Relaxed structures: P4/mmm K2PdCl4(100) on F-43m InP(111)B

4 cells of K2PdCl4(100) on 8 of InP(111)B, with [001] along [10-1]; the film is strained by +3.8% and +2.9% in the plane and −1.3% along its normal. The learned potential PET-MAD placed the film on the substrate, for up to three pairs of terminations. DFT then relaxed up to 6 Å on each side of the interface, with the rest of the substrate held and the rest of the film rigid, and the same atoms of each slab alone.

The interface (48 Cl, 56 In, 24 K, 56 P and 12 Pd atoms), relaxed in r2SCAN+rVV10:
196
Lattice="8.3241 0 0 0 14.4177 0 0 0 56" pbc="T T F"
In 4.173 2.575 6.54
In 2.248 5.921 6.538
In 6.102 5.916 6.538
In 0.011 9.783 6.54
In 1.94 13.124 6.538
In 6.41 13.13 6.538
P 0.015 0.289 6.655
P 1.844 3.461 6.651
P 6.506 3.456 6.654
P 0.013 7.205 6.723
P 4.177 7.498 6.655
P 2.344 10.665 6.654
P 6.006 10.67 6.651
P 4.175 14.414 6.723
In 0.009 0.018 9.243
In 2.071 3.595 9.24
In 6.266 3.595 9.243
In 4.171 7.227 9.243
In 2.104 10.803 9.243
In 6.234 10.804 9.24
In 4.172 -0.001 9.333
In 0.01 7.208 9.333
P 2.083 1.206 10.131
P 6.259 1.204 10.131
P 0.007 4.796 10.131
P 4.169 4.805 10.112
P 2.097 8.413 10.131
P 6.245 8.415 10.131
P 0.007 12.014 10.112
P 4.169 12.005 10.131
In 2.081 1.202 12.671
In 6.243 1.202 12.671
In 0 4.806 12.671
In 4.162 4.806 12.671
In 2.081 8.41 12.671
In 6.243 8.41 12.671
In 0 12.015 12.671
In 4.162 12.015 12.671
P 0 2.403 13.521
P 4.162 2.403 13.521
P 2.081 6.007 13.521
P 6.243 6.007 13.521
P 0 9.612 13.521
P 4.162 9.612 13.521
P 2.081 13.216 13.521
P 6.243 13.216 13.521
In 0 2.403 16.07
In 4.162 2.403 16.07
In 2.081 6.007 16.07
In 6.243 6.007 16.07
In 0 9.612 16.07
In 4.162 9.612 16.07
In 2.081 13.216 16.07
In 6.243 13.216 16.07
P 0 0 16.919
P 4.162 0 16.919
P 2.081 3.604 16.919
P 6.243 3.604 16.919
P 0 7.209 16.919
P 4.162 7.209 16.919
P 2.081 10.813 16.919
P 6.243 10.813 16.919
In 0 0 19.468
In 4.162 0 19.468
In 2.081 3.604 19.468
In 6.243 3.604 19.468
In 0 7.209 19.468
In 4.162 7.209 19.468
In 2.081 10.813 19.468
In 6.243 10.813 19.468
P 2.081 1.202 20.317
P 6.243 1.202 20.317
P 0 4.806 20.317
P 4.162 4.806 20.317
P 2.081 8.41 20.317
P 6.243 8.41 20.317
P 0 12.015 20.317
P 4.162 12.015 20.317
In 2.081 1.202 22.866
In 6.243 1.202 22.866
In 0 4.806 22.866
In 4.162 4.806 22.866
In 2.081 8.41 22.866
In 6.243 8.41 22.866
In 0 12.015 22.866
In 4.162 12.015 22.866
P 4.162 2.402 23.629
P 8.321 2.397 23.634
P 0.003 9.606 23.634
P 4.161 9.611 23.629
P 6.244 6.01 23.662
P 2.08 13.219 23.663
P 2.08 6.015 23.909
P 6.243 13.224 23.908
In 8.173 2.44 26.147
In 4.262 2.469 26.142
In 0.146 9.649 26.148
In 4.054 9.679 26.142
In 6.246 5.871 26.19
In 2.072 13.08 26.191
In 2.079 6.038 26.614
In 6.239 13.248 26.613
P 2.049 3.471 27.073
P 6.269 10.68 27.071
P 0.15 0.076 27.237
P 4.022 0.087 27.161
P 4.296 7.296 27.16
P 8.168 7.285 27.237
P 6.211 3.584 27.251
P 2.107 10.793 27.253
In 2.151 1.285 28.515
In 6.166 8.493 28.514
K 8.206 4.285 29.583
K 0.099 11.498 29.58
Cl 1.968 2.248 31.003
Cl 2.137 5.711 31
Cl 6.329 9.461 31.002
Cl 6.166 12.923 31
Cl 6.196 2.44 31.062
Cl 6.135 5.817 31.086
Cl 2.098 9.647 31.063
Cl 2.167 13.024 31.088
Pd 2.098 4.027 32.587
Pd 6.2 11.238 32.587
K 8.248 0.405 32.685
K 4.194 0.454 32.653
Pd 6.184 4.103 32.669
K 0.048 7.615 32.685
K 4.102 7.663 32.65
Pd 2.111 11.31 32.67
Cl 2.068 2.378 34.222
Cl 2.1 5.654 34.222
Cl 6.224 9.588 34.221
Cl 6.195 12.864 34.223
Cl 6.229 2.428 34.276
Cl 6.216 5.745 34.314
Cl 2.063 9.634 34.277
Cl 2.079 12.951 34.315
K 4.146 4.038 36.088
K 8.308 4.038 36.088
K 4.146 11.247 36.088
K 8.308 11.247 36.088
Cl 2.066 2.381 37.924
Cl 6.228 2.381 37.924
Cl 2.066 5.695 37.925
Cl 6.228 5.695 37.925
Cl 2.066 9.59 37.924
Cl 6.228 9.59 37.924
Cl 2.066 12.904 37.925
Cl 6.228 12.904 37.925
K 4.147 0.434 39.544
K 8.309 0.434 39.544
Pd 2.065 4.038 39.545
Pd 6.227 4.038 39.545
K 4.147 7.643 39.544
K 8.309 7.643 39.544
Pd 2.065 11.247 39.545
Pd 6.227 11.247 39.545
Cl 2.065 2.382 41.166
Cl 6.227 2.382 41.166
Cl 2.066 5.695 41.165
Cl 6.228 5.695 41.165
Cl 2.065 9.591 41.166
Cl 6.227 9.591 41.166
Cl 2.066 12.904 41.165
Cl 6.228 12.904 41.165
K 4.146 4.038 43.002
K 8.308 4.038 43.002
K 4.146 11.247 43.002
K 8.308 11.247 43.002
Cl 2.045 2.388 44.827
Cl 6.247 2.385 44.825
Cl 2.046 5.696 44.823
Cl 6.249 5.693 44.826
Cl 2.045 9.597 44.827
Cl 6.247 9.594 44.825
Cl 2.046 12.905 44.823
Cl 6.249 12.902 44.826
K 4.143 0.441 46.359
K 4.143 7.65 46.359
K 8.308 0.44 46.483
Pd 2.059 4.045 46.455
Pd 6.235 4.04 46.455
K 8.308 7.649 46.483
Pd 6.235 11.249 46.455
Pd 2.059 11.254 46.455
Cl 2.08 2.367 48.066
Cl 6.194 2.359 48.065
Cl 2.09 5.727 48.06
Cl 6.204 5.721 48.062
Cl 2.08 9.576 48.066
Cl 6.194 9.568 48.065
Cl 2.09 12.936 48.06
Cl 6.204 12.93 48.062
K 4.143 4.044 49.471
K 4.143 11.253 49.471

The strained slab of P4/mmm K2PdCl4(100) alone (48 Cl, 24 K and 12 Pd atoms), relaxed in r2SCAN+rVV10:
84
Lattice="8.3241 0 0 0 14.4177 0 0 0 33.6" pbc="T T F"
K 8.293 4.025 6.872
K 8.298 11.234 6.874
Cl 2.021 2.339 8.281
Cl 6.229 2.351 8.279
Cl 2.038 5.7 8.283
Cl 6.249 5.712 8.291
Cl 2.026 9.55 8.283
Cl 6.234 9.559 8.281
Cl 2.037 12.91 8.286
Cl 6.246 12.919 8.288
K 4.134 0.419 9.853
Pd 2.069 4.02 9.89
Pd 6.217 4.027 9.892
K 4.136 7.628 9.862
Pd 2.067 11.23 9.893
Pd 6.216 11.236 9.893
K 8.3 0.426 9.995
K 8.304 7.634 9.992
Cl 2.082 2.367 11.521
Cl 6.203 2.368 11.519
Cl 2.088 5.673 11.519
Cl 6.211 5.676 11.525
Cl 2.081 9.575 11.523
Cl 6.204 9.579 11.52
Cl 2.082 12.882 11.522
Cl 6.205 12.886 11.524
K 4.143 4.018 13.345
K 8.305 4.018 13.345
K 4.143 11.227 13.345
K 8.305 11.227 13.345
Cl 2.062 2.361 15.182
Cl 6.224 2.361 15.182
Cl 2.062 5.675 15.182
Cl 6.224 5.675 15.182
Cl 2.062 9.57 15.182
Cl 6.224 9.57 15.182
Cl 2.062 12.884 15.182
Cl 6.224 12.884 15.182
K 4.144 0.414 16.802
K 8.306 0.414 16.802
Pd 2.062 4.018 16.802
Pd 6.224 4.018 16.802
K 4.144 7.623 16.802
K 8.306 7.623 16.802
Pd 2.062 11.227 16.802
Pd 6.224 11.227 16.802
Cl 2.062 2.362 18.423
Cl 6.224 2.362 18.423
Cl 2.062 5.675 18.422
Cl 6.224 5.675 18.422
Cl 2.062 9.571 18.423
Cl 6.224 9.571 18.423
Cl 2.062 12.883 18.422
Cl 6.224 12.883 18.422
K 4.143 4.018 20.259
K 8.305 4.018 20.259
K 4.143 11.227 20.259
K 8.305 11.227 20.259
Cl 2.042 2.368 22.085
Cl 6.244 2.365 22.083
Cl 2.043 5.676 22.08
Cl 6.246 5.673 22.084
Cl 2.042 9.577 22.085
Cl 6.244 9.574 22.083
Cl 2.043 12.885 22.08
Cl 6.246 12.881 22.084
K 4.14 0.421 23.617
K 4.14 7.63 23.617
K 8.305 0.42 23.74
Pd 2.056 4.025 23.712
Pd 6.232 4.02 23.713
K 8.305 7.628 23.74
Pd 2.056 11.234 23.712
Pd 6.232 11.229 23.713
Cl 2.077 2.347 25.323
Cl 6.191 2.339 25.322
Cl 2.086 5.707 25.317
Cl 6.201 5.701 25.319
Cl 6.191 9.547 25.322
Cl 2.077 9.556 25.323
Cl 2.086 12.916 25.317
Cl 6.201 12.91 25.319
K 4.14 4.024 26.728
K 4.14 11.233 26.728

The interface (48 Cl, 56 In, 24 K, 56 P and 12 Pd atoms), relaxed in r2SCAN+rVV10:
196
Lattice="8.3241 0 0 0 14.4177 0 0 0 60.48" pbc="T T F"
P 6.245 6.01 7.7
P 2.083 13.219 7.7
In 6.247 3.839 9.269
In 4.372 7.098 9.275
In 8.122 7.091 9.276
In 2.085 11.048 9.269
In 0.21 14.307 9.275
In 3.959 14.3 9.276
P 6.247 1.202 9.858
P 2.085 8.411 9.858
In 2.088 3.614 10.159
In 6.25 10.823 10.159
P 2.087 1.191 10.449
P 4.189 4.822 10.45
P 8.31 4.817 10.449
P 6.249 8.4 10.449
P 0.026 12.03 10.45
P 4.149 12.025 10.449
In 6.242 1.203 12.638
In 2.08 8.412 12.638
In 2.081 1.203 12.975
In 0.002 4.806 12.974
In 4.161 4.806 12.976
In 6.243 8.412 12.975
In 4.164 12.015 12.974
In 8.323 12.015 12.976
P 0 2.403 13.735
P 4.162 2.403 13.735
P 2.081 6.007 13.735
P 6.243 6.007 13.735
P 0 9.612 13.735
P 4.162 9.612 13.735
P 2.081 13.216 13.735
P 6.243 13.216 13.735
In 0 2.403 16.283
In 4.162 2.403 16.283
In 2.081 6.007 16.283
In 6.243 6.007 16.283
In 0 9.612 16.283
In 4.162 9.612 16.283
In 2.081 13.216 16.283
In 6.243 13.216 16.283
P 0 0 17.133
P 4.162 0 17.133
P 2.081 3.604 17.133
P 6.243 3.604 17.133
P 0 7.209 17.133
P 4.162 7.209 17.133
P 2.081 10.813 17.133
P 6.243 10.813 17.133
In 0 0 19.682
In 4.162 0 19.682
In 2.081 3.604 19.682
In 6.243 3.604 19.682
In 0 7.209 19.682
In 4.162 7.209 19.682
In 2.081 10.813 19.682
In 6.243 10.813 19.682
P 2.081 1.202 20.531
P 6.243 1.202 20.531
P 0 4.806 20.531
P 4.162 4.806 20.531
P 2.081 8.41 20.531
P 6.243 8.41 20.531
P 0 12.015 20.531
P 4.162 12.015 20.531
In 2.081 1.202 23.08
In 6.243 1.202 23.08
In 0 4.806 23.08
In 4.162 4.806 23.08
In 2.081 8.41 23.08
In 6.243 8.41 23.08
In 0 12.015 23.08
In 4.162 12.015 23.08
P 0 2.403 23.93
P 4.162 2.403 23.93
P 2.081 6.007 23.93
P 6.243 6.007 23.93
P 0 9.612 23.93
P 4.162 9.612 23.93
P 2.081 13.216 23.93
P 6.243 13.216 23.93
In 4.168 2.409 26.493
In 8.306 2.393 26.468
In 2.082 6.04 26.486
In 6.225 6.026 26.483
In 4.168 9.6 26.468
In 8.306 9.618 26.492
In 2.068 13.248 26.486
In 6.248 13.234 26.483
P 8.315 0.015 27.285
P 2.037 3.626 27.31
P 4.158 7.223 27.287
P 2.113 10.835 27.31
P 6.274 3.632 27.361
P 8.309 7.187 27.377
P 6.199 10.84 27.358
P 4.164 14.396 27.379
In 8.305 0.037 29.831
In 2.503 3.335 29.79
In 4.159 7.245 29.833
In 1.637 10.544 29.789
In 4.199 0.478 29.907
In 5.872 3.339 29.881
In 8.263 7.687 29.905
In 6.589 10.546 29.879
P 4.163 4.881 30.827
P 8.298 12.089 30.82
P 2.012 1.167 30.941
P 2.126 8.376 30.94
P 6.333 1.169 31.024
P 6.131 8.378 31.027
K 2.053 5.595 33.196
K 2.041 12.799 33.209
Cl 8.162 3.862 34.236
Cl 4.253 11.064 34.242
Cl 4.28 0.005 34.271
Cl 8.143 7.22 34.273
Cl 4.157 3.824 34.399
Cl 4.24 7.201 34.357
Cl 8.248 11.035 34.398
Cl 8.174 14.412 34.356
K 2.028 1.92 35.933
K 6.199 1.94 35.938
Pd 8.184 5.531 35.865
K 2.053 9.127 35.935
K 6.21 9.146 35.943
Pd 4.229 12.736 35.868
Pd 4.185 5.526 35.974
Pd 8.22 12.736 35.973
Cl 8.269 3.881 37.495
Cl 8.27 7.164 37.508
Cl 4.134 11.089 37.499
Cl 4.135 14.374 37.506
Cl 4.115 3.882 37.605
Cl 4.142 7.196 37.583
Cl 8.285 11.092 37.605
Cl 8.262 14.406 37.583
K 2.039 5.535 39.381
K 6.201 5.535 39.381
K 2.039 12.744 39.381
K 6.201 12.744 39.381
Cl 4.12 3.878 41.218
Cl 8.282 3.878 41.218
Cl 4.12 7.192 41.218
Cl 8.282 7.192 41.218
Cl 4.12 11.087 41.218
Cl 8.282 11.087 41.218
Cl 4.12 14.401 41.218
Cl 8.282 14.401 41.218
K 2.039 1.931 42.838
K 6.201 1.931 42.838
Pd 4.12 5.535 42.838
Pd 8.282 5.535 42.838
K 2.039 9.14 42.838
K 6.201 9.14 42.838
Pd 4.12 12.744 42.838
Pd 8.282 12.744 42.838
Cl 4.12 3.879 44.459
Cl 8.282 3.879 44.459
Cl 4.12 7.192 44.458
Cl 8.282 7.192 44.458
Cl 4.12 11.088 44.459
Cl 8.282 11.088 44.459
Cl 4.12 14.401 44.458
Cl 8.282 14.401 44.458
K 2.039 5.535 46.295
K 6.201 5.535 46.295
K 2.039 12.744 46.295
K 6.201 12.744 46.295
Cl 4.1 3.885 48.121
Cl 8.301 3.882 48.119
Cl 4.101 7.193 48.116
Cl 8.303 7.189 48.12
Cl 4.1 11.094 48.121
Cl 8.301 11.091 48.119
Cl 4.101 14.402 48.116
Cl 8.303 14.398 48.12
K 6.197 1.938 49.653
Pd 4.113 5.542 49.748
Pd 8.29 5.537 49.749
K 6.197 9.147 49.653
Pd 8.29 12.746 49.749
Pd 4.113 12.751 49.748
K 2.038 1.937 49.776
K 2.038 9.146 49.776
Cl 4.144 0.015 51.354
Cl 8.259 0.009 51.355
Cl 4.135 3.864 51.359
Cl 8.248 3.856 51.358
Cl 4.144 7.224 51.354
Cl 8.259 7.218 51.355
Cl 4.135 11.073 51.359
Cl 8.248 11.065 51.358
K 6.198 5.541 52.764
K 6.198 12.75 52.764
